Relaxed crystal structures

LaHBr (R-3m), relaxed in vdW-DF-cx:
{"group": "R-3m", "cell": {"a": 4.085, "c": 29.745}, "sites": [["La", "6c", 0, 0, 0.1167], ["H", "6c", 0, 0, 0.197], ["Br", "6c", 0, 0, 0.3859]]}

YHCl (R-3m), relaxed in vdW-DF-cx:
{"group": "R-3m", "cell": {"a": 3.73, "c": 27.33}, "sites": [["Y", "6c", 0, 0, 0.1166], ["H", "6c", 0, 0, 0.1969], ["Cl", "6c", 0, 0, 0.3886]]}

LaGeI (R-3m), relaxed in vdW-DF-cx:
{"group": "R-3m", "cell": {"a": 4.361, "c": 34.833}, "sites": [["La", "6c", 0, 0, 0.0582], ["Ge", "6c", 0, 0, 0.3368], ["I", "6c", 0, 0, 0.2152]]}

Cs2Cl (R-3m), relaxed in vdW-DF-cx:
{"group": "R-3m", "cell": {"a": 4.95, "c": 52.504}, "sites": [["Cs", "6c", 0, 0, 0.3782], ["Cs", "6c", 0, 0, 0.2112], ["Cl", "6c", 0, 0, 0.0835]]}

ScHF (R-3m), relaxed in vdW-DF-cx:
{"group": "R-3m", "cell": {"a": 3.254, "c": 22.134}, "sites": [["Sc", "6c", 0, 0, 0.108], ["H", "6c", 0, 0, 0.1979], ["F", "6c", 0, 0, 0.39]]}

SrAuI (R-3m), relaxed in vdW-DF-cx:
{"group": "R-3m", "cell": {"a": 4.741, "c": 32.264}, "sites": [["Sr", "6c", 0, 0, 0.0597], ["Au", "6c", 0, 0, 0.3347], ["I", "6c", 0, 0, 0.2178]]}

LaHCl (R-3m), relaxed in vdW-DF-cx:
{"group": "R-3m", "cell": {"a": 4.053, "c": 28.045}, "sites": [["La", "6c", 0, 0, 0.1134], ["H", "6c", 0, 0, 0.1982], ["Cl", "6c", 0, 0, 0.386]]}

BaHgI (R-3m), relaxed in vdW-DF-cx:
{"group": "R-3m", "cell": {"a": 5.323, "c": 28.011}, "sites": [["Ba", "6c", 0, 0, 0.07], ["Hg", "6c", 0, 0, 0.3356], ["I", "6c", 0, 0, 0.2106]]}

BaHgI (P-3m1), no spin, relaxed in vdW-DF-cx:
{"group": "P-3m1", "cell": {"a": 5.19, "c": 10.445}, "sites": [["Ba", "2c", 0, 0, 0.1903], ["Hg", "2d", "1/3", "2/3", 0.0027], ["I", "2d", "1/3", "2/3", 0.6499]]}

SrAuI (R-3m), relaxed in rev-vdW-DF2:
{"group": "R-3m", "cell": {"a": 4.762, "c": 32.436}, "sites": [["Sr", "6c", 0, 0, 0.0603], ["Au", "6c", 0, 0, 0.3357], ["I", "6c", 0, 0, 0.2173]]}
